Relaxed structures from a DFT study of one He atom in amorphous GeS2

They can include metastable forms, forms that only their symmetry keeps from distorting, and reference structures, such as a clean host or a free molecule. Many lattices were held, and may come from another functional. Learned potentials proposed many of the starting structures, and made any amorphous part.

A cell of the film with one added He (34 Ge, 1 He and 68 S atoms), relaxed in r2SCAN+rVV10:
103
Lattice="14.2272 -0.506 -0.2694 -0.4962 14.2241 -0.0402 -0.2698 -0.0432 13.937" pbc="T T T"
Ge 9.923 1.54 0.148
Ge 12.775 3.223 0.194
Ge 2.489 8.907 0.181
Ge 6.866 1.468 0.313
S 8.579 10.109 0.735
S 13.568 1.209 0.778
S 4.754 1.552 0.904
S -0.089 5.408 1.089
S 8.685 6.367 1.14
S 11.848 8.632 1.256
S 10.911 3.296 1.387
Ge 11.033 6.144 1.546
S 5.741 8.127 1.537
S 5.483 11.883 1.628
S 8.323 1.108 1.858
Ge 7.969 8.265 1.909
S 5.405 4.954 1.994
S -0.305 12.181 2.099
S 2.659 9.458 2.368
Ge 4.858 9.902 2.476
Ge 4.532 3.01 2.587
S 2.329 2.657 2.705
Ge 12.576 10.218 2.761
S 2.098 6.261 3.622
S 10.712 10.989 3.688
Ge 1.207 11.409 3.712
Ge 5.919 12.27 3.765
S 12.009 0.223 3.939
S 13.608 3.484 3.9
S 11.403 6.301 3.858
S 8.078 12.685 3.96
Ge 6.204 4.923 4.101
S 8.31 8.521 4.087
Ge 1.602 4.157 4.174
S 8.389 4.719 4.393
S -0.26 9.695 4.378
S 4.636 13.92 4.483
S 5.517 2.858 4.571
S 5.31 10.293 4.613
Ge 9.438 6.683 4.697
Ge 11.421 12.554 5.096
Ge 13.085 1.745 5.197
S 5.408 6.58 5.372
Ge 3.22 6.194 5.546
S 13.373 11.99 6.031
S 8.288 1.286 6.057
Ge 8.13 13.296 6.089
S 2.543 4.163 6.204
S 0.71 1.391 6.398
S 11.481 2.445 6.566
Ge 4.791 13.463 6.655
S 9.494 7.424 6.839
S 2.493 7.844 6.877
S 2.91 12.319 6.886
S 10.082 12.654 6.914
S 13.05 5.884 6.992
S 13.537 13.665 7.221
S 6.569 12.239 7.27
S 7.014 4.064 7.599
Ge 7.174 1.864 7.879
Ge 12.413 3.945 7.918
S 5.099 1.016 7.997
Ge 11.212 6.639 8.015
S 5.729 8.408 8.245
Ge 3.764 7.496 8.667
S 10.714 4.739 9.124
S 3.822 5.308 9.066
S 0.753 11.029 9.072
Ge 2.635 12.222 9.078
S -0.205 3.298 9.23
S 11.998 8.278 9.364
S 8.591 9.359 9.437
Ge 5.926 4.677 9.452
S 8.448 1.375 9.674
S 2.564 -0.053 10.025
S 4.561 11.578 10.036
Ge 6.891 8.093 10.11
S 2.624 8.396 10.358
S 7.345 5.953 10.617
S 5.209 2.957 10.7
Ge 10.331 8.837 10.729
He 8.342 12.433 10.752
S 0.262 11.163 11.057
S 13.391 -0.149 11.182
Ge 7.023 1.829 11.3
Ge -0.303 4.025 11.311
S 0.019 6.209 11.253
Ge 4.087 9.786 11.251
Ge 0.542 13.362 11.392
S 11.926 3.14 11.981
S 5.98 8.901 11.97
S 10.909 10.569 12.054
S 1.364 3.092 12.449
S 9.745 7.432 12.365
S 6.43 0.039 12.469
S 7.789 3.045 13.067
Ge 0.261 1.267 13.179
S 3.256 10.577 13.161
Ge 0.538 6.581 13.364
S 1.22 13.843 13.472
S 0.072 8.752 13.629
Ge 10.091 9.248 13.659
S 2.754 6.733 13.761

A cell of the film with one added He (34 Ge, 1 He and 68 S atoms), relaxed in r2SCAN+rVV10:
103
Lattice="14.2272 -0.506 -0.2694 -0.4962 14.2241 -0.0402 -0.2698 -0.0432 13.937" pbc="T T T"
Ge 9.929 1.545 0.14
Ge 12.787 3.228 0.196
Ge 2.494 8.92 0.184
Ge 6.876 1.459 0.31
S 8.586 10.105 0.731
S 13.58 1.214 0.78
S 4.763 1.541 0.905
S -0.081 5.416 1.091
S 8.684 6.364 1.155
S 11.852 8.618 1.276
S 10.92 3.294 1.388
S 5.747 8.129 1.545
Ge 11.03 6.134 1.563
S 5.5 11.887 1.627
S 8.336 1.103 1.853
Ge 7.975 8.27 1.915
S 5.415 4.951 1.991
S -0.298 12.179 2.098
S 2.667 9.471 2.371
Ge 4.868 9.909 2.478
Ge 4.541 3.007 2.583
S 2.337 2.665 2.699
Ge 12.584 10.217 2.765
S 2.104 6.272 3.615
S 10.72 10.995 3.686
Ge 1.213 11.419 3.716
Ge 5.937 12.277 3.764
S 12.019 0.235 3.928
S 13.616 3.494 3.888
S 11.402 6.286 3.876
S 8.094 12.697 3.959
Ge 6.206 4.925 4.101
S 8.321 8.525 4.093
Ge 1.611 4.168 4.167
S 8.389 4.719 4.404
S -0.249 9.702 4.385
S 4.653 13.926 4.48
S 5.517 2.861 4.573
S 5.325 10.302 4.614
Ge 9.438 6.683 4.71
Ge 11.432 12.566 5.086
Ge 13.095 1.757 5.187
S 5.411 6.587 5.367
Ge 3.223 6.208 5.542
S 13.386 12.002 6.017
S 8.296 1.297 6.058
Ge 8.146 13.308 6.089
S 2.545 4.176 6.2
S 0.721 1.403 6.387
S 11.493 2.454 6.559
Ge 4.809 13.469 6.652
S 9.494 7.424 6.853
S 2.498 7.858 6.873
S 2.927 12.325 6.883
S 10.102 12.673 6.908
S 13.056 5.893 6.998
S 13.547 13.676 7.21
S 6.587 12.245 7.267
S 7.009 4.075 7.596
Ge 7.184 1.875 7.881
Ge 12.424 3.95 7.918
S 5.112 1.018 8
Ge 11.215 6.641 8.024
S 5.735 8.411 8.246
Ge 3.767 7.505 8.664
S 10.721 4.735 9.124
S 3.823 5.317 9.068
S 0.77 11.031 9.067
Ge 2.648 12.229 9.076
S -0.194 3.307 9.231
S 11.998 8.278 9.372
Ge 5.925 4.68 9.454
S 8.591 9.364 9.455
S 8.46 1.397 9.676
S 2.571 -0.046 10.021
S 4.571 11.584 10.038
Ge 6.891 8.093 10.114
He 8.988 12.537 10.19
S 2.625 8.404 10.354
S 7.346 5.953 10.621
S 5.212 2.951 10.694
Ge 10.334 8.838 10.74
S 0.268 11.17 11.05
S 13.396 -0.139 11.182
Ge 7.028 1.828 11.3
Ge -0.291 4.033 11.313
S 0.034 6.217 11.254
Ge 4.087 9.793 11.251
Ge 0.547 13.37 11.385
S 11.938 3.153 11.983
S 5.973 8.896 11.973
S 10.924 10.557 12.07
S 1.375 3.096 12.45
S 9.753 7.424 12.371
S 6.461 0.027 12.467
S 7.787 3.048 13.069
Ge 0.271 1.271 13.179
S 3.254 10.589 13.158
Ge 0.546 6.592 13.366
S 1.226 13.844 13.467
S 0.076 8.762 13.632
Ge 10.104 9.236 13.67
S 2.76 6.746 13.766

A cell of the film with one added He (34 Ge, 1 He and 68 S atoms), relaxed in r2SCAN+rVV10:
103
Lattice="14.2272 -0.506 -0.2694 -0.4962 14.2241 -0.0402 -0.2698 -0.0432 13.937" pbc="T T T"
Ge 9.931 1.554 0.138
Ge 12.778 3.233 0.198
Ge 2.485 8.917 0.184
Ge 6.879 1.456 0.32
S 8.557 10.115 0.725
He 10.763 12.758 0.714
S 13.573 1.22 0.783
S 4.766 1.534 0.913
S -0.087 5.417 1.094
S 8.675 6.369 1.138
S 11.834 8.643 1.248
S 10.914 3.305 1.39
Ge 11.025 6.152 1.536
S 5.732 8.126 1.541
S 5.483 11.885 1.628
S 8.346 1.097 1.855
Ge 7.962 8.27 1.903
S 5.407 4.948 1.992
S -0.312 12.182 2.109
S 2.656 9.465 2.371
Ge 4.856 9.905 2.478
Ge 4.536 3.003 2.586
S 2.332 2.657 2.699
Ge 12.569 10.214 2.766
S 2.096 6.258 3.621
S 10.708 10.969 3.711
Ge 1.2 11.408 3.719
Ge 5.922 12.274 3.763
S 12.009 0.215 3.938
S 13.606 3.479 3.893
S 11.398 6.303 3.85
S 8.08 12.689 3.959
Ge 6.201 4.921 4.101
S 8.304 8.521 4.082
Ge 1.601 4.153 4.17
S 8.386 4.719 4.395
S -0.263 9.685 4.373
S 4.637 13.921 4.483
S 5.517 2.856 4.573
S 5.311 10.298 4.614
Ge 9.434 6.684 4.694
Ge 11.422 12.548 5.1
Ge 13.087 1.74 5.191
S 5.403 6.575 5.374
Ge 3.215 6.189 5.547
S 13.376 11.986 6.031
S 8.289 1.286 6.062
Ge 8.132 13.297 6.09
S 2.539 4.156 6.202
S 0.713 1.388 6.391
S 11.485 2.444 6.561
Ge 4.793 13.462 6.655
S 9.489 7.422 6.837
S 2.485 7.834 6.882
S 2.908 12.323 6.888
S 10.084 12.658 6.917
S 13.046 5.887 6.988
S 13.541 13.663 7.218
S 6.57 12.235 7.265
S 7.018 4.058 7.608
Ge 7.18 1.858 7.888
Ge 12.415 3.945 7.915
S 5.103 1.012 8.001
Ge 11.207 6.638 8.014
S 5.721 8.399 8.246
Ge 3.758 7.487 8.671
S 10.713 4.736 9.12
S 3.822 5.299 9.076
S 0.753 11.034 9.078
Ge 2.635 12.225 9.081
S -0.202 3.306 9.232
S 11.986 8.28 9.363
S 8.574 9.362 9.435
Ge 5.927 4.668 9.46
S 8.456 1.36 9.681
S 2.567 -0.049 10.029
S 4.56 11.574 10.036
Ge 6.882 8.088 10.111
S 2.616 8.392 10.359
S 7.345 5.95 10.62
S 5.217 2.939 10.701
Ge 10.316 8.845 10.723
S 0.259 11.172 11.063
S 13.392 -0.137 11.186
Ge 7.031 1.815 11.308
Ge -0.299 4.035 11.312
S 0.019 6.219 11.256
Ge 4.079 9.784 11.25
Ge 0.542 13.371 11.395
S 11.931 3.151 11.984
S 5.966 8.888 11.972
S 10.881 10.582 12.042
S 9.738 7.439 12.361
S 6.467 0.018 12.481
S 1.368 3.102 12.45
S 7.785 3.045 13.072
Ge 0.264 1.277 13.182
S 3.251 10.582 13.159
Ge 0.536 6.592 13.368
S 1.221 13.852 13.475
S 0.067 8.761 13.634
Ge 10.074 9.26 13.652
S 2.751 6.743 13.766

A cell of the film with one added He (34 Ge, 1 He and 68 S atoms), relaxed in r2SCAN+rVV10:
103
Lattice="14.2272 -0.506 -0.2694 -0.4962 14.2241 -0.0402 -0.2698 -0.0432 13.937" pbc="T T T"
Ge 9.956 1.555 0.126
Ge 12.741 3.372 0.129
Ge 6.913 1.361 0.324
Ge 2.559 8.956 0.291
S 13.522 1.372 0.744
S 8.61 10.046 0.675
S 4.801 1.426 0.922
S -0.071 5.46 1.098
S 8.677 6.268 1.097
S 11.731 12.377 1.135
S 10.887 3.403 1.339
S 11.8 8.672 1.33
Ge 11.02 6.116 1.474
S 5.773 8.064 1.528
S 5.655 11.81 1.653
S 8.403 1.027 1.846
Ge 7.998 8.194 1.837
S 5.432 4.869 1.979
S 2.734 9.574 2.419
Ge 12.035 10.643 2.447
Ge -0.454 13.529 2.395
Ge 4.932 9.85 2.503
Ge 4.577 2.918 2.576
S 2.369 2.596 2.696
S -0.085 11.412 3.263
S 2.107 6.196 3.667
S 11.43 6.183 3.781
Ge 6.04 12.205 3.793
S 13.676 3.3 3.959
S 8.348 8.418 4.019
S 8.192 12.658 4.018
S 12.282 -0.038 4.064
Ge 6.23 4.843 4.088
Ge 1.663 4.074 4.198
S 10.809 10.579 4.32
S 8.414 4.625 4.38
S 4.679 13.812 4.499
S 5.554 2.773 4.561
Ge 9.475 6.587 4.639
S 5.446 10.225 4.635
Ge 13.266 1.586 5.323
S 5.444 6.507 5.359
Ge 11.498 12.388 5.393
Ge 3.26 6.122 5.577
He -0.341 9.175 5.794
S 8.304 1.265 6.077
Ge 8.165 13.282 6.138
S 2.617 4.071 6.218
S 13.385 11.908 6.469
S 0.861 1.259 6.595
S 11.592 2.274 6.61
Ge 4.82 13.403 6.679
S 9.53 7.362 6.769
S 13.059 5.796 6.9
S 2.533 7.755 6.923
S 2.913 12.324 6.989
S 10.089 12.748 7.102
S 6.606 12.195 7.295
S 13.574 13.66 7.501
S 7.012 4.028 7.629
Ge 7.196 1.832 7.903
Ge 12.46 3.881 7.889
Ge 11.239 6.573 7.944
S 5.131 0.966 8.014
S 5.776 8.281 8.261
Ge 3.801 7.413 8.715
S 10.73 4.671 9.048
S 3.83 5.227 9.13
S -0.101 3.359 9.243
S 0.868 10.988 9.187
Ge 2.742 12.195 9.197
S 12.039 8.205 9.29
S 8.629 9.24 9.401
Ge 5.936 4.601 9.501
S 8.485 1.332 9.688
S 4.697 11.492 10.034
Ge 6.938 7.996 10.129
S 2.69 -0.121 10.254
S 2.702 8.341 10.411
S 5.228 2.858 10.724
S 7.36 5.858 10.678
Ge 10.386 8.757 10.68
S 0.233 11.145 11.126
S 13.404 -0.119 11.167
Ge 7.051 1.742 11.314
Ge -0.251 4.101 11.312
S 0.084 6.28 11.287
Ge 4.172 9.738 11.289
Ge 0.525 13.334 11.476
S 11.94 3.251 11.913
S 6.06 8.831 11.992
S 10.951 10.49 11.998
S 9.829 7.345 12.323
S 6.521 -0.069 12.481
S 1.386 3.111 12.462
S 7.781 2.982 13.084
Ge 0.219 1.327 13.175
S 3.325 10.579 13.163
Ge 0.586 6.664 13.407
Ge 10.13 9.177 13.606
S 1.058 13.824 13.62
S 0.125 8.816 13.729
S 2.787 6.771 13.823

A cell of the film with one added He (34 Ge, 1 He and 68 S atoms), relaxed in r2SCAN+rVV10:
103
Lattice="14.2272 -0.506 -0.2694 -0.4962 14.2241 -0.0402 -0.2698 -0.0432 13.937" pbc="T T T"
Ge 9.935 1.536 0.128
Ge 12.789 3.225 0.17
Ge 2.503 8.915 0.175
Ge 6.881 1.465 0.283
S 13.58 1.207 0.739
S 8.586 10.103 0.705
S 4.764 1.572 0.854
S -0.082 5.412 1.075
S 8.678 6.354 1.109
S 11.853 8.618 1.23
S 10.926 3.291 1.368
Ge 11.026 6.122 1.509
S 5.746 8.134 1.517
S 5.501 11.89 1.614
S 8.33 1.108 1.836
Ge 7.977 8.259 1.878
S 5.416 4.971 1.974
S -0.26 12.135 2.176
S 2.675 9.465 2.361
He 2.361 13.764 2.395
Ge 4.54 3.023 2.546
Ge 4.872 9.91 2.465
S 2.333 2.696 2.652
Ge 12.577 10.171 2.769
S 2.095 6.282 3.619
S 10.716 10.973 3.674
Ge 5.95 12.273 3.749
S 11.401 6.269 3.822
Ge 1.188 11.303 3.818
S 12.044 0.206 3.906
S 13.618 3.475 3.874
S 8.107 12.696 3.939
Ge 1.61 4.171 4.147
Ge 6.203 4.922 4.085
S 8.322 8.507 4.056
S 8.386 4.707 4.381
S -0.309 9.59 4.392
S 5.515 2.853 4.535
S 4.678 13.922 4.48
S 5.343 10.296 4.598
Ge 9.444 6.667 4.671
Ge 11.442 12.542 5.07
Ge 13.115 1.728 5.168
S 5.411 6.574 5.364
Ge 3.221 6.197 5.54
S 8.304 1.294 6.04
S 13.389 11.963 6.008
Ge 8.158 13.306 6.069
S 2.55 4.156 6.177
S 0.744 1.367 6.359
S 11.512 2.421 6.542
Ge 4.827 13.452 6.647
S 9.506 7.42 6.809
S 13.055 5.88 6.948
S 2.496 7.836 6.883
S 2.951 12.3 6.87
S 10.113 12.67 6.891
S 13.571 13.644 7.187
S 6.61 12.236 7.256
S 7.021 4.06 7.589
Ge 7.195 1.86 7.867
Ge 12.431 3.94 7.883
S 5.123 1.004 7.989
Ge 11.223 6.633 7.984
S 5.736 8.393 8.239
Ge 3.772 7.484 8.668
S 0.79 11.01 9.038
S 10.728 4.729 9.087
S 3.83 5.295 9.065
Ge 2.666 12.211 9.061
S -0.177 3.32 9.207
S 12.008 8.273 9.333
Ge 5.936 4.665 9.447
S 8.597 9.349 9.415
S 8.476 1.362 9.655
S 2.578 -0.059 9.988
S 4.587 11.572 10.029
Ge 6.904 8.081 10.101
S 2.64 8.387 10.361
S 7.355 5.942 10.611
S 5.231 2.933 10.684
Ge 10.343 8.836 10.701
S 0.252 11.166 11.01
S 13.392 -0.126 11.121
S 0.031 6.227 11.242
Ge 4.105 9.782 11.244
Ge 7.05 1.811 11.28
Ge -0.289 4.043 11.289
Ge 0.532 13.367 11.335
S 11.939 3.157 11.957
S 5.995 8.889 11.962
S 10.911 10.569 12.026
S 9.764 7.427 12.336
S 1.375 3.098 12.423
S 6.471 0.019 12.452
S 7.813 3.039 13.04
Ge 0.262 1.269 13.13
S 3.265 10.583 13.145
Ge 0.548 6.594 13.356
S 1.197 13.827 13.421
S 0.085 8.764 13.624
Ge 10.101 9.244 13.633
S 2.761 6.739 13.758

A cell of the film with one added He (34 Ge, 1 He and 68 S atoms), relaxed in r2SCAN+rVV10:
103
Lattice="14.2272 -0.506 -0.2694 -0.4962 14.2241 -0.0402 -0.2698 -0.0432 13.937" pbc="T T T"
Ge 2.483 8.861 0.22
Ge 6.933 1.524 0.307
Ge 9.952 1.577 0.255
Ge 12.75 3.254 0.253
S 8.543 10.141 0.744
S 13.508 1.223 0.816
S 4.792 1.583 0.794
S -0.087 5.409 1.139
S 8.68 6.39 1.137
S 11.827 8.679 1.245
S 10.916 3.354 1.482
Ge 11.03 6.174 1.535
S 5.732 8.13 1.549
S 5.423 11.886 1.66
S 8.304 1.202 1.933
Ge 7.96 8.284 1.911
S 5.418 4.957 1.969
S -0.3 12.196 2.185
S 2.645 9.421 2.404
Ge 4.549 2.998 2.523
Ge 4.836 9.89 2.504
S 2.348 2.628 2.663
Ge 12.557 10.22 2.79
S 2.121 6.214 3.629
S 10.693 10.989 3.716
Ge 1.188 11.365 3.786
Ge 5.887 12.264 3.793
S 13.637 3.462 3.924
S 11.404 6.328 3.851
S 12.017 0.213 3.966
S 8.05 12.678 3.958
Ge 6.218 4.897 4.077
S 8.302 8.524 4.091
Ge 1.633 4.106 4.167
S 8.404 4.714 4.378
S -0.301 9.655 4.398
S 5.547 2.817 4.503
S 4.606 13.904 4.533
S 5.299 10.279 4.639
Ge 9.437 6.688 4.696
Ge 11.415 12.546 5.123
Ge 13.088 1.736 5.226
S 5.424 6.536 5.375
Ge 3.24 6.14 5.553
S 8.276 1.266 6.047
S 13.362 11.971 6.063
Ge 8.121 13.279 6.091
S 2.59 4.093 6.191
S 0.699 1.379 6.451
S 11.466 2.457 6.565
Ge 4.797 13.454 6.706
S 9.478 7.43 6.84
S 2.489 7.773 6.89
S 2.899 12.339 6.95
S 10.07 12.65 6.93
S 13.028 5.893 7.01
S 6.573 12.211 7.28
S 13.519 13.643 7.258
S 7.016 4.052 7.577
Ge 7.22 1.862 7.895
Ge 12.382 3.954 7.933
Ge 11.189 6.653 8.03
S 5.157 0.99 8.079
S 5.715 8.392 8.241
Ge 3.766 7.455 8.68
S 10.684 4.753 9.135
S 3.857 5.272 9.11
S 0.745 11.023 9.122
Ge 2.624 12.22 9.142
S -0.259 3.302 9.269
S 11.973 8.3 9.373
S 8.561 9.403 9.438
Ge 5.974 4.664 9.457
S 8.581 1.437 9.648
S 2.535 -0.055 10.083
Ge 6.893 8.09 10.099
S 4.552 11.549 10.076
S 2.608 8.363 10.355
S 7.414 5.959 10.574
S 5.335 2.933 10.732
Ge 10.304 8.885 10.728
S 0.218 11.174 11.097
S 13.326 -0.128 11.176
Ge 7.204 1.879 11.317
Ge -0.359 4.039 11.347
S -0.024 6.218 11.289
Ge 4.071 9.741 11.268
Ge 0.479 13.376 11.423
S 11.875 3.182 12.042
S 5.957 8.829 11.973
S 10.861 10.626 12.048
S 9.725 7.479 12.366
S 6.743 0.06 12.487
S 1.301 3.088 12.482
He 3.63 13.233 12.545
S 7.892 3.119 13.099
Ge 0.166 1.276 13.199
S 3.249 10.514 13.189
Ge 0.519 6.568 13.397
S 1.082 13.839 13.531
S 0.064 8.735 13.674
Ge 10.059 9.3 13.659
S 2.736 6.691 13.778

A cell of the film with one added He (34 Ge, 1 He and 68 S atoms), relaxed in r2SCAN+rVV10:
103
Lattice="13.929 0.1517 0.3745 0.147 13.489 0.2666 0.3714 0.2651 14.7419" pbc="T T T"
S 8.281 0.448 0.319
Ge 8.755 6.296 0.497
Ge 6.328 1.289 0.715
S 1.361 10.841 0.94
S 12.035 2.14 0.988
S 3.119 2.825 1.005
S 10.046 7.807 1.527
S 4.718 5.815 1.725
Ge 2.68 6.712 1.803
S 13.175 8.391 2.167
S 8.325 5.009 2.283
S 1.072 0.753 2.637
Ge 0.931 9.44 2.611
S 1.304 5.2 2.698
Ge 12.803 1.066 2.794
S 11.853 12.62 2.81
S 5.994 1.859 2.856
S 11.868 5.031 2.858
Ge 10.006 6.224 3.105
S 2.828 8.423 3.219
Ge 13.392 6.539 3.375
S 7.206 8.849 3.362
S 4.876 11.732 4.143
S 8.163 12.44 4.218
S 10.719 9.805 4.26
S 6.031 7.52 4.403
Ge 6.202 13.522 4.354
S 3.113 3.002 4.496
S 0.452 10.593 4.476
Ge 6.837 10.694 4.559
Ge 12.264 11.363 4.596
Ge 1.374 1.635 4.667
S 12.004 1.81 4.769
S 9.627 6.728 5.246
S 13.485 3.027 5.489
S 13.322 7.178 5.51
Ge 11.325 8.135 5.585
S 5.813 1.011 6.097
S 2.118 13.329 6.12
S 5.454 4.703 6.174
Ge 3.413 3.848 6.53
S 11.712 12.404 6.515
Ge 6.221 8.1 6.587
S 7.213 10.071 6.679
S 1.928 5.492 6.843
Ge 3.802 0.52 6.934
S 4.092 8.582 7.14
S 9.593 3.873 7.832
S 11.281 8.601 7.761
S 7.442 6.884 8.033
Ge 11.613 10.774 8.02
S 3.226 2.322 8.148
Ge 3.084 6.901 8.154
S 4.467 12.112 8.226
Ge 6.074 5.146 8.265
S 8.348 0.431 9.01
S 13.7 10.822 9.068
S 11.956 0.752 9.315
Ge 8.51 2.615 9.335
S 12.729 4.453 9.317
S 1.466 7.929 9.33
S 4.357 5.734 9.539
S 6.437 3.374 9.564
S 10.095 10.994 9.589
Ge 10.566 4.584 9.721
Ge 13.721 12.852 9.734
Ge 3.147 11.788 9.98
S 1.576 13.447 10.294
S 1.715 4.547 10.446
S 9.841 6.586 10.352
Ge 10.249 13.077 10.402
Ge 2.559 9.44 10.57
S 4.563 8.644 10.986
S 9.773 3.016 11.116
Ge 13.508 4.598 11.411
S 7.484 10.075 11.641
S 4.458 12.312 11.73
S 3.753 2.205 12.111
Ge 5.345 10.316 12.223
S 12.887 2.629 12.315
S 13.057 6.607 12.274
Ge 2.701 4.15 12.385
Ge 10.834 6.767 12.351
S 1.374 9.983 12.406
S 10.47 13.055 12.542
S 4.319 5.567 12.925
S 10.633 8.904 12.92
Ge 8.182 12.866 13.432
Ge 8.507 9.373 13.525
S 10.178 5.222 13.816
S 1.11 4.377 13.952
S 1.404 0.582 14.092
Ge 3.468 1.494 14.194
Ge 14.047 2.554 14.226
S 7.411 7.543 14.229
Ge 2.649 9.657 14.234
S 6.811 3.545 14.403
S 4.864 10.013 14.373
He 12.57 11.216 14.441
S 2.174 7.527 14.576
Ge 4.887 4.545 14.839
S 8.605 11.028 14.923
S 5.235 13.579 15.019

A cell of the film with one added He (34 Ge, 1 He and 68 S atoms), relaxed in r2SCAN+rVV10:
103
Lattice="13.929 0.1517 0.3745 0.147 13.489 0.2666 0.3714 0.2651 14.7419" pbc="T T T"
S 8.287 0.454 0.321
Ge 8.756 6.305 0.496
Ge 6.329 1.289 0.71
S 1.346 10.84 0.933
S 12.043 2.136 0.987
S 3.119 2.825 1.001
S 10.044 7.815 1.532
S 4.715 5.818 1.723
Ge 2.676 6.713 1.799
S 13.17 8.388 2.16
S 8.32 5.016 2.281
S 1.082 0.744 2.632
Ge 0.922 9.44 2.605
S 1.302 5.201 2.696
Ge 12.811 1.053 2.787
S 11.852 12.613 2.802
S 5.984 1.852 2.853
S 11.864 5.032 2.857
Ge 10.004 6.229 3.105
S 2.823 8.427 3.212
Ge 13.389 6.54 3.372
S 7.202 8.843 3.362
S 4.872 11.723 4.142
S 8.157 12.435 4.213
S 10.715 9.8 4.261
S 6.027 7.515 4.405
Ge 6.195 13.515 4.351
S 3.116 3.002 4.494
S 0.446 10.59 4.473
Ge 6.833 10.688 4.558
Ge 12.258 11.36 4.593
Ge 1.381 1.629 4.66
S 12.016 1.798 4.764
He 8.635 2.785 4.893
S 9.626 6.725 5.249
S 13.493 3.021 5.481
S 13.321 7.177 5.509
Ge 11.323 8.133 5.588
S 5.812 1.005 6.094
S 2.121 13.325 6.117
S 5.456 4.698 6.177
Ge 3.413 3.846 6.529
S 11.704 12.403 6.512
Ge 6.219 8.097 6.589
S 7.213 10.068 6.679
S 1.929 5.491 6.842
Ge 3.802 0.517 6.935
S 4.091 8.581 7.142
S 9.591 3.875 7.845
S 11.279 8.602 7.763
S 7.441 6.882 8.034
Ge 11.61 10.775 8.02
S 3.225 2.32 8.147
Ge 3.083 6.9 8.155
S 4.467 12.11 8.227
Ge 6.074 5.144 8.269
S 8.349 0.432 9.03
S 13.698 10.822 9.065
S 11.957 0.753 9.314
Ge 8.511 2.616 9.349
S 12.728 4.459 9.32
S 1.465 7.929 9.33
S 4.356 5.734 9.54
S 6.436 3.374 9.572
S 10.096 10.996 9.593
Ge 10.566 4.589 9.731
Ge 13.724 12.853 9.729
Ge 3.146 11.787 9.981
S 1.577 13.448 10.291
S 1.716 4.549 10.445
S 9.841 6.593 10.358
Ge 10.258 13.076 10.412
Ge 2.556 9.44 10.572
S 4.561 8.645 10.988
S 9.774 3.022 11.128
Ge 13.509 4.602 11.413
S 7.483 10.08 11.644
S 4.458 12.313 11.73
S 3.757 2.209 12.106
Ge 5.344 10.317 12.226
S 12.889 2.633 12.314
S 13.06 6.612 12.278
Ge 2.703 4.153 12.383
Ge 10.838 6.776 12.355
S 1.364 9.983 12.403
S 10.491 13.048 12.552
S 4.322 5.57 12.924
S 10.642 8.914 12.927
Ge 8.199 12.868 13.433
Ge 8.512 9.379 13.525
S 10.181 5.23 13.819
S 1.113 4.378 13.95
S 1.41 0.583 14.085
Ge 3.472 1.496 14.188
Ge 14.051 2.555 14.223
S 7.413 7.55 14.227
Ge 2.64 9.657 14.23
S 6.813 3.548 14.405
S 4.855 10.016 14.375
S 2.17 7.526 14.572
Ge 4.888 4.547 14.838
S 8.606 11.031 14.927
S 5.239 13.579 15.011

A cell of the film with one added He (34 Ge, 1 He and 68 S atoms), relaxed in r2SCAN+rVV10:
103
Lattice="13.929 0.1517 0.3745 0.147 13.489 0.2666 0.3714 0.2651 14.7419" pbc="T T T"
S 8.281 0.455 0.318
Ge 8.755 6.308 0.494
Ge 6.321 1.287 0.708
S 1.346 10.842 0.934
S 12.044 2.142 0.996
S 3.116 2.826 0.999
S 10.043 7.817 1.531
S 4.715 5.818 1.721
Ge 2.676 6.714 1.8
S 13.171 8.39 2.162
S 8.316 5.023 2.282
S 1.09 0.748 2.632
Ge 0.923 9.442 2.607
S 1.302 5.203 2.699
Ge 12.818 1.062 2.799
S 11.854 12.624 2.81
S 5.972 1.847 2.851
S 11.864 5.035 2.858
Ge 10.002 6.232 3.105
He 9.268 1.963 3.218
S 2.823 8.429 3.213
Ge 13.39 6.542 3.374
S 7.194 8.836 3.359
S 4.866 11.718 4.146
S 8.152 12.426 4.206
S 10.716 9.803 4.259
Ge 6.191 13.51 4.349
S 6.027 7.505 4.407
S 3.133 3.006 4.492
S 0.447 10.593 4.474
Ge 6.827 10.681 4.556
Ge 12.259 11.364 4.596
Ge 1.399 1.633 4.66
S 12.039 1.808 4.784
S 9.624 6.728 5.248
S 13.52 3.03 5.49
S 13.321 7.18 5.511
Ge 11.323 8.135 5.587
S 5.82 1.001 6.093
S 2.134 13.326 6.112
S 5.464 4.698 6.181
Ge 3.42 3.847 6.529
S 11.703 12.402 6.516
Ge 6.221 8.093 6.589
S 7.215 10.064 6.675
S 1.934 5.49 6.84
Ge 3.811 0.517 6.936
S 4.095 8.582 7.144
S 9.589 3.867 7.839
S 11.276 8.6 7.763
S 7.443 6.883 8.039
Ge 11.607 10.773 8.022
S 3.23 2.319 8.146
Ge 3.086 6.9 8.155
S 4.473 12.11 8.231
Ge 6.077 5.144 8.273
S 8.347 0.428 9.03
S 13.697 10.82 9.067
S 11.955 0.751 9.316
Ge 8.509 2.612 9.346
S 12.727 4.454 9.317
S 1.466 7.929 9.329
S 4.357 5.733 9.542
S 6.438 3.374 9.575
S 10.095 10.993 9.596
Ge 10.564 4.583 9.725
Ge 13.721 12.851 9.731
Ge 3.146 11.788 9.98
S 1.577 13.449 10.287
S 1.713 4.548 10.443
S 9.839 6.588 10.354
Ge 10.255 13.074 10.413
Ge 2.555 9.44 10.572
S 4.561 8.646 10.988
S 9.774 3.019 11.124
Ge 13.506 4.601 11.41
S 7.481 10.082 11.642
S 4.453 12.314 11.733
S 3.752 2.21 12.105
Ge 5.342 10.319 12.226
S 12.883 2.634 12.317
S 13.057 6.611 12.272
Ge 2.699 4.154 12.382
Ge 10.835 6.773 12.35
S 1.364 9.982 12.403
S 10.487 13.046 12.553
S 4.319 5.571 12.922
S 10.639 8.912 12.921
Ge 8.195 12.865 13.43
Ge 8.51 9.379 13.522
S 10.179 5.231 13.818
S 1.109 4.382 13.948
S 1.403 0.585 14.087
Ge 3.467 1.496 14.187
Ge 14.047 2.558 14.225
S 7.411 7.549 14.223
Ge 2.64 9.658 14.23
S 6.809 3.546 14.402
S 4.855 10.015 14.375
S 2.169 7.527 14.573
Ge 4.885 4.548 14.836
S 8.604 11.029 14.925
S 5.232 13.577 15.006
